Relaxed structures from a DFT study of these cases:
- tricarbonyl(trimethylenemethane)ruthenium adsorbed on a full inhibitor layer of methanesulfonic acid (bound by MeSO3H → CH3SO3* + ½ H2; 5.7 per nm²) on bare Ru(0001)
- the reaction [CH3O3S]* + Ru(tmm)(CO)3 → [CH3O3S]Ru(tmm)(CO)2* + CO (Ru(tmm)(CO)3 = tricarbonyl(trimethylenemethane)ruthenium) at a full inhibitor layer of methanesulfonic acid (bound by MeSO3H → CH3SO3* + ½ H2; 5.7 per nm²) on bare Ru(0001)
- the reaction Ru(tmm)(CO)3 → C7H5O3Ru* + H* (by C-H scission; Ru(tmm)(CO)3 = tricarbonyl(trimethylenemethane)ruthenium) at a full inhibitor layer of methanesulfonic acid (bound by MeSO3H → CH3SO3* + ½ H2; 5.7 per nm²) on bare Ru(0001)
- the reaction Ru(tmm)(CO)3 → Ru(tmm)(CO)2* + CO* (Ru(tmm)(CO)3 = tricarbonyl(trimethylenemethane)ruthenium) at a full inhibitor layer of methanesulfonic acid (bound by MeSO3H → CH3SO3* + ½ H2; 5.7 per nm²) on bare Ru(0001)
- tricarbonyl(trimethylenemethane)ruthenium adsorbed on a full inhibitor layer of methanesulfonic acid (bound by MeSO3H → CH3SO3* + ½ H2; 5.7 per nm²), less one molecule per cell, on bare Ru(0001)
- the reaction [CH3O3S]* + Ru(tmm)(CO)3 → [CH3O3S]Ru(tmm)(CO)2* + CO (Ru(tmm)(CO)3 = tricarbonyl(trimethylenemethane)ruthenium) at a full inhibitor layer of methanesulfonic acid (bound by MeSO3H → CH3SO3* + ½ H2; 5.7 per nm²), less one molecule per cell, on bare Ru(0001)
- the reaction Ru(tmm)(CO)3 → C7H5O3Ru* + H* (by C-H scission; Ru(tmm)(CO)3 = tricarbonyl(trimethylenemethane)ruthenium) at a full inhibitor layer of methanesulfonic acid (bound by MeSO3H → CH3SO3* + ½ H2; 5.7 per nm²), less one molecule per cell, on bare Ru(0001)
- the reaction Ru(tmm)(CO)3 → Ru(tmm)(CO)2* + CO* (Ru(tmm)(CO)3 = tricarbonyl(trimethylenemethane)ruthenium) at a full inhibitor layer of methanesulfonic acid (bound by MeSO3H → CH3SO3* + ½ H2; 5.7 per nm²), less one molecule per cell, on bare Ru(0001)

They can include metastable forms and reference structures, such as a clean host or a free molecule. Learned potentials proposed many of the starting structures, and made any amorphous part.

A slab (C15H30O27Ru101S8), relaxed in r2SCAN+rVV10 with the first 50 atoms held:
181
Lattice="13.485 0 0 -6.7425 11.6784 0 0 0 30" pbc="T T F"
Ru 0 1.557 6
Ru 2.697 1.557 6
Ru 5.394 1.557 6
Ru 8.091 1.557 6
Ru 10.788 1.557 6
Ru -1.349 3.893 6
Ru 1.348 3.893 6
Ru 4.045 3.893 6
Ru 6.742 3.893 6
Ru 9.439 3.893 6
Ru -2.697 6.229 6
Ru 0 6.229 6
Ru 2.697 6.229 6
Ru 5.394 6.229 6
Ru 8.091 6.229 6
Ru -4.046 8.564 6
Ru -1.349 8.564 6
Ru 1.348 8.564 6
Ru 4.045 8.564 6
Ru 6.742 8.564 6
Ru -5.394 10.9 6
Ru -2.697 10.9 6
Ru 0 10.9 6
Ru 2.697 10.9 6
Ru 5.394 10.9 6
Ru 1.348 0.779 8.126
Ru 4.045 0.779 8.126
Ru 6.742 0.779 8.126
Ru 9.439 0.779 8.126
Ru 12.136 0.779 8.126
Ru 0 3.114 8.126
Ru 2.697 3.114 8.126
Ru 5.394 3.114 8.126
Ru 8.091 3.114 8.126
Ru 10.788 3.114 8.126
Ru -1.349 5.45 8.126
Ru 1.348 5.45 8.126
Ru 4.045 5.45 8.126
Ru 6.742 5.45 8.126
Ru 9.439 5.45 8.126
Ru -2.697 7.786 8.126
Ru 0 7.786 8.126
Ru 2.697 7.786 8.126
Ru 5.394 7.786 8.126
Ru 8.091 7.786 8.126
Ru -4.046 10.121 8.126
Ru -1.349 10.121 8.126
Ru 1.348 10.121 8.126
Ru 4.045 10.121 8.126
Ru 6.742 10.121 8.126
Ru 1.349 3.894 10.24
Ru 6.747 3.893 10.245
Ru 5.396 10.901 10.244
Ru 5.39 1.541 10.253
Ru 0.006 1.556 10.257
Ru 2.702 1.552 10.258
Ru 8.094 1.557 10.252
Ru 10.788 1.558 10.258
Ru -1.351 3.899 10.261
Ru 4.058 3.89 10.254
Ru 9.434 3.892 10.266
Ru -2.697 6.229 10.267
Ru -0.006 6.231 10.264
Ru 2.704 6.225 10.253
Ru 5.399 6.227 10.255
Ru 8.094 6.226 10.254
Ru -4.028 8.571 10.271
Ru -1.348 8.57 10.27
Ru 1.344 8.568 10.268
Ru 4.049 8.559 10.251
Ru 6.743 8.56 10.253
Ru -5.389 10.905 10.259
Ru -2.682 10.899 10.254
Ru -0.008 10.88 10.284
Ru 2.696 10.899 10.256
Ru 1.358 0.783 12.298
Ru 4.054 0.794 12.305
Ru 6.757 0.792 12.272
Ru 9.438 0.793 12.287
Ru 12.151 0.775 12.279
Ru 0.004 3.127 12.275
Ru 2.7 3.132 12.255
Ru 5.421 3.099 12.267
Ru 8.081 3.11 12.273
Ru 10.776 3.108 12.292
Ru -1.349 5.443 12.305
Ru 1.351 5.441 12.264
Ru 4.058 5.425 12.285
Ru 6.761 5.433 12.287
Ru 9.428 5.441 12.293
Ru -2.742 7.772 12.343
Ru 0.042 7.768 12.336
Ru 2.709 7.777 12.287
Ru 5.391 7.78 12.289
Ru 8.091 7.78 12.279
Ru -4.037 10.129 12.296
Ru 1.368 10.12 12.306
Ru 4.067 10.113 12.264
Ru 6.736 10.127 12.266
Ru -1.323 10.198 12.56
H -1.368 8.608 13.202
O 6.672 2.387 14.335
O 2.652 3.141 14.375
O 1.39 5.484 14.402
O 6.782 10.068 14.411
O 4.045 10.217 14.41
C -1.058 10.707 14.383
O 9.485 0.655 14.477
O 1.523 0.944 14.51
O 12.219 0.921 14.47
O 10.894 2.991 14.489
O -0.139 3.108 14.462
O 4.232 5.371 14.488
O -1.521 5.494 14.528
O 6.671 5.466 14.476
O 9.504 5.457 14.474
O 2.641 7.612 14.509
O 5.358 7.559 14.466
O 8.003 7.921 14.478
O -4.253 10.025 14.462
O 1.603 10.192 14.511
H -0.475 11.639 14.47
O 3.961 1.096 14.568
O -2.781 7.594 14.61
O 0.208 7.621 14.56
S 7.987 9.344 14.842
S 2.688 1.764 14.885
S -1.324 2.337 14.86
S 5.422 6.146 14.875
S -2.768 6.162 14.923
S 1.428 6.872 14.883
S 2.834 10.913 14.862
C -1.324 10.177 15.707
S 6.706 2.343 15.819
H 9.024 2.661 15.764
H 8.124 4.189 15.903
H -3.22 11.146 16.02
H 0.652 9.434 16.162
O 6.877 0.938 16.284
C 8.198 3.165 16.266
O 5.605 3.019 16.47
C -2.488 10.502 16.468
C 2.582 2.002 16.624
C -1.301 2.334 16.627
C 5.449 6.181 16.635
C 1.491 6.67 16.637
C 7.866 9.384 16.603
C -0.344 9.547 16.554
C 2.979 10.929 16.612
C -2.834 6.059 16.686
H 1.68 2.59 16.791
H 2.33 6.007 16.842
H 6.873 9.011 16.849
H 3.963 11.335 16.84
H -0.513 1.657 16.95
H 3.47 2.558 16.913
H 0.558 6.2 16.943
H 6.401 6.618 16.934
H -5.511 10.418 16.925
H 11.213 1.994 16.983
H -1.099 3.35 16.961
H -2.82 5.008 16.965
H 5.364 5.154 16.986
H -3.765 6.521 17.008
H 4.62 6.803 16.968
H -4.842 8.758 17.033
H 2.9 9.907 16.979
H 2.181 11.556 16.996
H 2.534 1.044 17.135
H -1.977 6.591 17.096
H 1.618 7.635 17.121
H -0.706 8.692 17.121
H -2.9 9.69 17.062
H 8.287 3.121 17.352
Ru -0.868 11.314 17.808
C 4.993 1.146 18.645
C 0.723 11.47 18.888
C -1.587 10.158 19.031
O 4.458 1.919 19.3
O 1.563 11.447 19.672
O -2.052 9.421 19.782

A slab (C15H30O27Ru101S8), relaxed in r2SCAN+rVV10 with the first 50 atoms held:
181
Lattice="13.485 0 0 -6.7425 11.6784 0 0 0 30" pbc="T T F"
Ru 0 1.557 6
Ru 2.697 1.557 6
Ru 5.394 1.557 6
Ru 8.091 1.557 6
Ru 10.788 1.557 6
Ru -1.349 3.893 6
Ru 1.348 3.893 6
Ru 4.045 3.893 6
Ru 6.742 3.893 6
Ru 9.439 3.893 6
Ru -2.697 6.229 6
Ru 0 6.229 6
Ru 2.697 6.229 6
Ru 5.394 6.229 6
Ru 8.091 6.229 6
Ru -4.046 8.564 6
Ru -1.349 8.564 6
Ru 1.348 8.564 6
Ru 4.045 8.564 6
Ru 6.742 8.564 6
Ru -5.394 10.9 6
Ru -2.697 10.9 6
Ru 0 10.9 6
Ru 2.697 10.9 6
Ru 5.394 10.9 6
Ru 1.348 0.779 8.126
Ru 4.045 0.779 8.126
Ru 6.742 0.779 8.126
Ru 9.439 0.779 8.126
Ru 12.136 0.779 8.126
Ru 0 3.114 8.126
Ru 2.697 3.114 8.126
Ru 5.394 3.114 8.126
Ru 8.091 3.114 8.126
Ru 10.788 3.114 8.126
Ru -1.349 5.45 8.126
Ru 1.348 5.45 8.126
Ru 4.045 5.45 8.126
Ru 6.742 5.45 8.126
Ru 9.439 5.45 8.126
Ru -2.697 7.786 8.126
Ru 0 7.786 8.126
Ru 2.697 7.786 8.126
Ru 5.394 7.786 8.126
Ru 8.091 7.786 8.126
Ru -4.046 10.121 8.126
Ru -1.349 10.121 8.126
Ru 1.348 10.121 8.126
Ru 4.045 10.121 8.126
Ru 6.742 10.121 8.126
Ru 1.348 3.893 10.238
Ru 4.054 3.893 10.232
Ru 6.748 3.889 10.246
Ru 9.436 3.893 10.243
Ru 5.395 10.902 10.245
Ru 5.397 1.54 10.258
Ru 0.007 1.555 10.262
Ru 2.703 1.553 10.261
Ru 8.088 1.559 10.261
Ru 10.785 1.557 10.261
Ru -1.352 3.899 10.26
Ru -2.696 6.234 10.267
Ru -0.008 6.231 10.263
Ru 2.704 6.226 10.25
Ru 5.398 6.228 10.256
Ru 8.093 6.227 10.252
Ru -4.027 8.572 10.274
Ru -1.352 8.572 10.272
Ru 1.343 8.569 10.266
Ru 4.048 8.56 10.253
Ru 6.742 8.56 10.256
Ru -5.387 10.908 10.263
Ru -2.68 10.899 10.259
Ru -0.007 10.876 10.258
Ru 2.695 10.901 10.258
Ru 1.363 0.787 12.31
Ru 4.065 0.808 12.307
Ru 6.759 0.809 12.287
Ru 9.427 0.798 12.299
Ru 12.15 0.774 12.281
Ru 0.001 3.125 12.278
Ru 2.705 3.137 12.256
Ru 5.435 3.093 12.255
Ru 8.065 3.103 12.271
Ru 10.765 3.107 12.29
Ru -1.354 5.442 12.307
Ru 1.351 5.438 12.258
Ru 4.063 5.417 12.285
Ru 6.76 5.424 12.285
Ru 9.424 5.433 12.287
Ru 0.035 7.77 12.333
Ru 2.706 7.777 12.285
Ru 5.388 7.781 12.295
Ru 8.09 7.781 12.28
Ru -4.034 10.132 12.3
Ru 1.363 10.126 12.305
Ru 4.065 10.112 12.268
Ru 6.736 10.129 12.266
Ru -2.738 7.777 12.351
Ru -1.31 10.218 12.578
H -1.372 8.64 13.236
O 2.649 3.165 14.383
O 1.396 5.46 14.388
O 6.782 10.077 14.406
O 4.04 10.19 14.414
C -1.008 10.824 14.371
H 6.147 0.165 14.526
O 9.5 0.63 14.49
O 12.215 0.917 14.461
O 10.872 2.978 14.471
O -0.159 3.104 14.461
O 4.246 5.357 14.488
O 9.484 5.437 14.455
O -1.54 5.473 14.525
O 6.681 5.497 14.452
O 0.201 7.582 14.531
O 2.633 7.597 14.505
O 5.338 7.563 14.49
O 7.995 7.926 14.473
O -4.255 10.025 14.461
O 1.599 10.182 14.502
O 1.556 0.959 14.552
O 3.996 1.149 14.551
O -2.795 7.569 14.623
S 7.983 9.348 14.843
S 2.718 1.793 14.902
S -1.346 2.332 14.861
S -2.791 6.133 14.927
S 5.428 6.147 14.88
S 1.424 6.846 14.872
S 2.833 10.89 14.878
H 6.896 2.985 14.974
H 8.562 2.43 15.337
C 7.695 2.967 15.718
C -1.287 10.182 15.655
H 7.962 3.986 15.99
H -3.15 11.199 15.993
H 0.645 9.336 16.073
C -0.359 9.429 16.442
C -2.466 10.481 16.402
O 6.674 0.802 16.607
C 2.7 2.016 16.649
C 12.135 2.33 16.625
C 5.484 6.113 16.638
C 1.474 6.642 16.625
C 7.854 9.388 16.602
C 2.963 10.888 16.629
C -2.883 5.998 16.684
H 2.315 5.983 16.833
H 6.853 9.034 16.842
H 3.652 2.469 16.932
H 1.866 2.678 16.872
H 10.548 4.941 16.939
H 0.542 6.162 16.922
H 6.414 6.592 16.941
H -0.759 8.533 16.908
H -2.937 9.627 16.877
H -5.505 10.419 16.926
H 3.962 11.253 16.865
H -0.561 1.659 16.96
H 11.156 1.996 16.968
H -1.154 3.348 16.958
H 5.473 5.071 16.964
H 9.692 6.502 17.005
H 4.628 6.667 17.017
H -4.871 8.744 17.039
H 2.847 9.864 16.98
H 2.201 11.55 17.032
H 2.577 1.053 17.14
H -2.006 6.47 17.124
H 1.591 7.604 17.116
S 7.103 2.151 17.156
O 5.956 2.892 17.658
Ru -0.908 11.023 17.913
O 8.209 1.999 18.085
C 4.823 0.651 18.928
C -1.632 9.668 18.931
C 0.672 11.019 19.029
O -2.09 8.802 19.53
O 4.142 1.273 19.6
O 1.546 10.89 19.752

A slab (C8H24O24Ru100S8), relaxed in r2SCAN+rVV10 with the first 50 atoms held:
164
Lattice="13.485 0 0 -6.7425 11.6784 0 0 0 25" pbc="T T F"
Ru 0 1.557 6
Ru 2.697 1.557 6
Ru 5.394 1.557 6
Ru 8.091 1.557 6
Ru 10.788 1.557 6
Ru -1.349 3.893 6
Ru 1.348 3.893 6
Ru 4.045 3.893 6
Ru 6.742 3.893 6
Ru 9.439 3.893 6
Ru -2.697 6.229 6
Ru 0 6.229 6
Ru 2.697 6.229 6
Ru 5.394 6.229 6
Ru 8.091 6.229 6
Ru -4.046 8.564 6
Ru -1.349 8.564 6
Ru 1.348 8.564 6
Ru 4.045 8.564 6
Ru 6.742 8.564 6
Ru -5.394 10.9 6
Ru -2.697 10.9 6
Ru 0 10.9 6
Ru 2.697 10.9 6
Ru 5.394 10.9 6
Ru 1.348 0.779 8.126
Ru 4.045 0.779 8.126
Ru 6.742 0.779 8.126
Ru 9.439 0.779 8.126
Ru 12.136 0.779 8.126
Ru 0 3.114 8.126
Ru 2.697 3.114 8.126
Ru 5.394 3.114 8.126
Ru 8.091 3.114 8.126
Ru 10.788 3.114 8.126
Ru -1.349 5.45 8.126
Ru 1.348 5.45 8.126
Ru 4.045 5.45 8.126
Ru 6.742 5.45 8.126
Ru 9.439 5.45 8.126
Ru -2.697 7.786 8.126
Ru 0 7.786 8.126
Ru 2.697 7.786 8.126
Ru 5.394 7.786 8.126
Ru 8.091 7.786 8.126
Ru -4.046 10.121 8.126
Ru -1.349 10.121 8.126
Ru 1.348 10.121 8.126
Ru 4.045 10.121 8.126
Ru 6.742 10.121 8.126
Ru 5.399 1.557 10.249
Ru 8.095 1.558 10.248
Ru 9.433 3.889 10.25
Ru 0.008 1.553 10.272
Ru 2.699 1.553 10.261
Ru 10.788 1.553 10.26
Ru -1.346 3.896 10.263
Ru 1.352 3.889 10.259
Ru 4.047 3.891 10.253
Ru 6.746 3.892 10.252
Ru -2.694 6.229 10.259
Ru -0.003 6.226 10.265
Ru 2.7 6.225 10.265
Ru 5.394 6.229 10.259
Ru 8.09 6.23 10.256
Ru -4.041 8.562 10.266
Ru -1.351 8.568 10.254
Ru 1.348 8.566 10.266
Ru 4.045 8.565 10.263
Ru 6.741 8.564 10.266
Ru -5.391 10.909 10.269
Ru -2.689 10.898 10.254
Ru -0.004 10.897 10.251
Ru 2.693 10.899 10.261
Ru 5.391 10.898 10.26
Ru 1.369 0.785 12.322
Ru 4.096 0.766 12.294
Ru 6.735 0.781 12.264
Ru 9.424 0.786 12.295
Ru 12.147 0.772 12.294
Ru 0.003 3.119 12.297
Ru 2.717 3.122 12.293
Ru 5.421 3.102 12.262
Ru 8.074 3.1 12.278
Ru 10.773 3.106 12.28
Ru -1.35 5.447 12.305
Ru 1.349 5.437 12.289
Ru 4.055 5.428 12.299
Ru 6.755 5.436 12.291
Ru 9.424 5.436 12.277
Ru -2.687 7.799 12.307
Ru -0.009 7.801 12.296
Ru 2.698 7.782 12.294
Ru 5.386 7.788 12.298
Ru 8.091 7.785 12.295
Ru -4.021 10.121 12.293
Ru -1.34 10.133 12.273
Ru 1.318 10.13 12.306
Ru 4.045 10.117 12.299
Ru 6.738 10.13 12.29
O 4.075 0.891 14.449
O 10.861 2.996 14.41
O 6.672 5.539 14.444
O 9.495 5.503 14.404
O 1.318 5.564 14.439
O 6.882 10.112 14.437
O 9.416 0.646 14.456
O 12.176 0.918 14.461
O 2.854 3.022 14.455
O -0.167 3.081 14.466
O 4.235 5.417 14.481
O -1.532 5.486 14.512
O -2.717 7.614 14.504
O 5.342 7.61 14.457
O 0.114 7.718 14.457
O 2.562 7.679 14.482
O 8.064 7.965 14.495
O -4.134 10.047 14.454
O 1.415 10.239 14.488
O 3.88 10.186 14.453
O 1.617 0.913 14.56
H 7.417 1.63 14.705
H 7.731 3.412 14.794
S 2.866 1.614 14.902
S 12.105 2.337 14.861
S -2.773 6.19 14.88
S 5.424 6.198 14.88
S 1.323 6.977 14.86
S -5.39 9.391 14.862
S 2.669 10.912 14.891
H 6.052 2.778 14.957
C 7.111 2.579 15.146
C 12.014 2.37 16.614
C -2.931 6.11 16.628
C 5.481 6.201 16.628
C 1.281 6.932 16.617
C -5.41 9.478 16.618
C 2.696 10.935 16.638
C 3.025 1.668 16.65
H 3.957 2.188 16.88
H 10.976 2.161 16.891
S 7.35 2.42 16.932
H -1.191 3.372 16.933
H 10.437 5.059 16.896
H 0.405 6.354 16.901
H 9.641 6.644 16.885
H 6.378 6.746 16.912
H -5.451 10.533 16.881
H 3.607 11.449 16.938
H 3.081 0.644 17.012
H -0.773 1.632 17.005
H 5.571 5.165 16.968
H 2.187 6.44 16.964
H 4.588 6.705 16.993
H 1.209 7.953 16.982
H -4.499 9.019 16.997
H 7.184 8.965 16.973
H 2.713 9.9 16.975
H 1.806 11.478 16.98
H 2.165 2.197 17.056
H -2.063 6.571 17.092
O 6.909 1.06 17.238
O 8.779 2.637 17.156
O 6.49 3.45 17.516

A slab (C15H30O27Ru101S8), relaxed in r2SCAN+rVV10 with the first 50 atoms held:
181
Lattice="13.485 0 0 -6.7425 11.6784 0 0 0 30" pbc="T T F"
Ru 0 1.557 6
Ru 2.697 1.557 6
Ru 5.394 1.557 6
Ru 8.091 1.557 6
Ru 10.788 1.557 6
Ru -1.349 3.893 6
Ru 1.348 3.893 6
Ru 4.045 3.893 6
Ru 6.742 3.893 6
Ru 9.439 3.893 6
Ru -2.697 6.229 6
Ru 0 6.229 6
Ru 2.697 6.229 6
Ru 5.394 6.229 6
Ru 8.091 6.229 6
Ru -4.046 8.564 6
Ru -1.349 8.564 6
Ru 1.348 8.564 6
Ru 4.045 8.564 6
Ru 6.742 8.564 6
Ru -5.394 10.9 6
Ru -2.697 10.9 6
Ru 0 10.9 6
Ru 2.697 10.9 6
Ru 5.394 10.9 6
Ru 1.348 0.779 8.126
Ru 4.045 0.779 8.126
Ru 6.742 0.779 8.126
Ru 9.439 0.779 8.126
Ru 12.136 0.779 8.126
Ru 0 3.114 8.126
Ru 2.697 3.114 8.126
Ru 5.394 3.114 8.126
Ru 8.091 3.114 8.126
Ru 10.788 3.114 8.126
Ru -1.349 5.45 8.126
Ru 1.348 5.45 8.126
Ru 4.045 5.45 8.126
Ru 6.742 5.45 8.126
Ru 9.439 5.45 8.126
Ru -2.697 7.786 8.126
Ru 0 7.786 8.126
Ru 2.697 7.786 8.126
Ru 5.394 7.786 8.126
Ru 8.091 7.786 8.126
Ru -4.046 10.121 8.126
Ru -1.349 10.121 8.126
Ru 1.348 10.121 8.126
Ru 4.045 10.121 8.126
Ru 6.742 10.121 8.126
Ru 0.006 1.556 10.263
Ru 2.699 1.554 10.26
Ru 5.393 1.557 10.263
Ru 8.095 1.555 10.259
Ru 10.787 1.556 10.26
Ru -1.346 3.896 10.264
Ru 1.35 3.891 10.252
Ru 4.045 3.892 10.26
Ru 6.743 3.895 10.261
Ru 9.443 3.894 10.253
Ru -2.691 6.231 10.257
Ru -0.002 6.231 10.26
Ru 2.699 6.23 10.255
Ru 5.394 6.228 10.257
Ru 8.092 6.23 10.258
Ru -4.042 8.563 10.264
Ru -1.344 8.566 10.261
Ru 1.348 8.561 10.269
Ru 4.04 8.559 10.264
Ru 6.741 8.564 10.261
Ru -5.391 10.904 10.262
Ru -2.689 10.897 10.254
Ru -0.004 10.893 10.253
Ru 2.695 10.899 10.259
Ru 5.394 10.897 10.253
Ru 1.352 0.779 12.301
Ru 4.064 0.757 12.297
Ru 6.734 0.763 12.29
Ru 9.442 0.78 12.294
Ru 12.146 0.771 12.282
Ru 0.004 3.126 12.296
Ru 2.698 3.128 12.293
Ru 5.395 3.116 12.291
Ru 8.103 3.118 12.281
Ru 10.784 3.111 12.286
Ru 1.353 5.438 12.257
Ru 4.037 5.439 12.293
Ru 9.434 5.448 12.282
Ru -1.336 5.451 12.301
Ru 6.755 5.454 12.291
Ru -2.684 7.804 12.296
Ru 0.009 7.789 12.326
Ru 2.68 7.765 12.31
Ru 5.385 7.791 12.289
Ru 8.091 7.786 12.293
Ru -4.023 10.119 12.294
Ru -1.345 10.12 12.27
Ru 1.327 10.12 12.293
Ru 4.052 10.114 12.286
Ru 6.738 10.126 12.283
H 1.006 5.127 14.33
O 8.007 3.04 14.438
O 9.525 5.538 14.438
O 6.867 10.095 14.439
O 3.923 10.161 14.449
O 9.467 0.624 14.495
O 3.938 0.832 14.485
O 1.489 0.877 14.513
O 6.744 0.92 14.463
O 12.188 0.905 14.454
O 2.737 2.988 14.467
O 10.878 2.99 14.46
O -0.154 3.074 14.489
O 5.552 3.057 14.489
O -1.509 5.517 14.502
O 4.204 5.476 14.468
O 6.654 5.581 14.475
O -2.692 7.657 14.463
O 2.561 7.681 14.498
O 5.336 7.658 14.453
O 0.115 7.778 14.544
O 8.069 7.956 14.503
O -4.148 10.049 14.478
O 1.455 10.212 14.451
S 2.731 1.573 14.882
S 6.783 2.338 14.857
S 12.122 2.317 14.862
S -2.739 6.241 14.866
S 5.399 6.245 14.862
S -5.403 9.381 14.865
S 2.705 10.877 14.861
S 1.334 7.307 15.218
C 1.286 5.553 15.31
H 2.267 5.185 15.596
H 0.499 5.259 15.998
O -0.977 10.44 16.351
C 2.774 1.626 16.641
C 6.85 2.335 16.617
C 12.095 2.292 16.624
C -2.813 6.255 16.619
C 5.38 6.274 16.619
O 1.387 7.787 16.614
C -5.446 9.456 16.626
C 2.694 10.793 16.615
C -1.653 9.596 16.664
H 7.81 1.91 16.902
H 11.132 1.889 16.931
H 3.632 2.228 16.932
H -3.745 6.745 16.896
H 4.525 6.871 16.936
H 2.581 9.739 16.863
H -5.522 10.507 16.897
H 2.866 0.607 17.013
H -0.577 1.653 16.962
H 6.028 1.728 16.992
H 1.86 2.102 16.992
H -1.265 3.308 16.991
H 6.778 3.366 16.959
H -2.804 5.226 16.969
H 5.278 5.251 16.975
H 6.318 6.712 16.954
H -1.958 6.814 16.992
H 7.157 8.917 16.965
H -4.526 9.022 17.013
H 3.634 11.198 16.985
H 1.836 11.357 16.976
O 3.307 4.423 18.41
C 2.623 5.356 18.39
Ru 1.503 6.832 18.636
C -0.028 5.761 18.662
H 3.237 9.134 18.775
O -0.903 5.03 18.86
H 0.763 9.557 18.894
C 3.072 8.273 19.41
C 0.684 8.717 19.574
H 3.959 7.79 19.801
H -0.261 8.595 20.087
C 1.865 8.184 20.162
C 1.677 6.894 20.784
H 2.544 6.387 21.189
H 0.748 6.705 21.306

A slab (C14H30O26Ru101S8), relaxed in r2SCAN+rVV10 with the first 50 atoms held:
179
Lattice="13.485 0 0 -6.7425 11.6784 0 0 0 30" pbc="T T F"
Ru 0 1.557 6
Ru 2.697 1.557 6
Ru 5.394 1.557 6
Ru 8.091 1.557 6
Ru 10.788 1.557 6
Ru -1.349 3.893 6
Ru 1.348 3.893 6
Ru 4.045 3.893 6
Ru 6.742 3.893 6
Ru 9.439 3.893 6
Ru -2.697 6.229 6
Ru 0 6.229 6
Ru 2.697 6.229 6
Ru 5.394 6.229 6
Ru 8.091 6.229 6
Ru -4.046 8.564 6
Ru -1.349 8.564 6
Ru 1.348 8.564 6
Ru 4.045 8.564 6
Ru 6.742 8.564 6
Ru -5.394 10.9 6
Ru -2.697 10.9 6
Ru 0 10.9 6
Ru 2.697 10.9 6
Ru 5.394 10.9 6
Ru 1.348 0.779 8.126
Ru 4.045 0.779 8.126
Ru 6.742 0.779 8.126
Ru 9.439 0.779 8.126
Ru 12.136 0.779 8.126
Ru 0 3.114 8.126
Ru 2.697 3.114 8.126
Ru 5.394 3.114 8.126
Ru 8.091 3.114 8.126
Ru 10.788 3.114 8.126
Ru -1.349 5.45 8.126
Ru 1.348 5.45 8.126
Ru 4.045 5.45 8.126
Ru 6.742 5.45 8.126
Ru 9.439 5.45 8.126
Ru -2.697 7.786 8.126
Ru 0 7.786 8.126
Ru 2.697 7.786 8.126
Ru 5.394 7.786 8.126
Ru 8.091 7.786 8.126
Ru -4.046 10.121 8.126
Ru -1.349 10.121 8.126
Ru 1.348 10.121 8.126
Ru 4.045 10.121 8.126
Ru 6.742 10.121 8.126
Ru 0.008 1.557 10.262
Ru 2.699 1.555 10.259
Ru 5.393 1.557 10.263
Ru 8.094 1.554 10.258
Ru 10.788 1.557 10.258
Ru -1.345 3.897 10.264
Ru 1.35 3.894 10.25
Ru 4.046 3.891 10.259
Ru 6.743 3.896 10.262
Ru 9.443 3.894 10.251
Ru -2.691 6.233 10.257
Ru -0.001 6.232 10.259
Ru 2.696 6.229 10.252
Ru 5.395 6.228 10.257
Ru 8.091 6.23 10.257
Ru -4.041 8.562 10.265
Ru -1.344 8.565 10.264
Ru 1.346 8.563 10.27
Ru 4.041 8.559 10.262
Ru 6.742 8.564 10.262
Ru -5.391 10.904 10.262
Ru -2.688 10.897 10.254
Ru -0.004 10.893 10.255
Ru 2.694 10.898 10.258
Ru 5.395 10.898 10.251
Ru 1.352 0.78 12.301
Ru 4.064 0.757 12.296
Ru 6.735 0.763 12.291
Ru 9.443 0.781 12.29
Ru 12.148 0.773 12.28
Ru 0.008 3.132 12.296
Ru 2.696 3.132 12.293
Ru 5.395 3.116 12.293
Ru 8.103 3.118 12.28
Ru 10.785 3.111 12.285
Ru 1.35 5.439 12.255
Ru 4.032 5.439 12.289
Ru 9.433 5.447 12.276
Ru -1.331 5.451 12.305
Ru 6.753 5.453 12.295
Ru -2.683 7.802 12.302
Ru 0.012 7.786 12.333
Ru 2.679 7.764 12.305
Ru 5.385 7.791 12.29
Ru 8.091 7.785 12.293
Ru -4.023 10.119 12.291
Ru -1.344 10.119 12.274
Ru 1.33 10.12 12.297
Ru 4.055 10.115 12.281
Ru 6.739 10.127 12.285
O 12.198 0.913 14.447
O 8.008 3.035 14.436
O 9.519 5.525 14.416
O 6.869 10.09 14.443
O 3.942 10.177 14.435
O 9.477 0.638 14.48
O 3.939 0.833 14.483
O 1.49 0.877 14.517
O 6.745 0.913 14.471
O 2.738 2.989 14.471
O 10.884 2.994 14.458
O -0.147 3.087 14.489
O 5.554 3.051 14.499
H 1.402 5.126 14.494
O -1.512 5.51 14.51
O 4.183 5.47 14.454
O 6.637 5.572 14.498
O -2.698 7.646 14.483
O 2.587 7.69 14.476
O 5.33 7.651 14.461
O 8.069 7.952 14.499
O -4.146 10.046 14.463
O 1.475 10.222 14.465
O 0.139 7.777 14.573
S 2.732 1.574 14.881
S 6.786 2.333 14.859
S 12.131 2.324 14.859
S -2.751 6.225 14.866
S 5.376 6.236 14.861
S -5.397 9.378 14.862
S 2.727 10.893 14.859
S 1.378 7.375 15.249
C 1.335 5.627 15.472
H 0.391 5.35 15.929
H 2.2 5.334 16.063
C 2.78 1.627 16.643
C 6.869 2.333 16.62
C 12.102 2.292 16.619
C -2.869 6.199 16.616
C 5.298 6.254 16.622
O 1.527 7.955 16.598
C -5.413 9.454 16.622
C 2.763 10.833 16.61
H 7.825 1.893 16.896
H 11.123 1.925 16.924
H 3.64 2.232 16.922
H -2.878 5.159 16.936
H -3.803 6.69 16.88
H 4.432 6.855 16.896
H 2.769 9.78 16.876
H -5.515 10.503 16.894
H 3.666 11.34 16.946
H 2.887 0.61 17.016
H -0.596 1.619 16.954
H 6.044 1.737 17.006
H 1.862 2.094 16.994
H -1.214 3.299 16.992
H 6.819 3.365 16.958
H 5.179 5.228 16.964
H -2.015 6.732 17.025
H 6.22 6.688 17.003
H 7.211 8.891 16.977
H -4.475 9.049 16.997
H 1.859 11.303 16.993
O -1.941 9.26 18.186
C -0.956 8.662 18.261
C -0.075 5.965 18.478
O -0.485 4.887 18.591
Ru 0.62 7.687 18.601
H 3.407 7.282 19.074
H 2.695 9.641 19.052
C 2.511 7.038 19.634
C 1.802 9.355 19.592
H 1.197 10.163 19.984
H 2.475 6.049 20.073
C 1.787 8.097 20.258
C 0.491 7.713 20.757
H 0.381 6.736 21.213
H -0.153 8.485 21.16
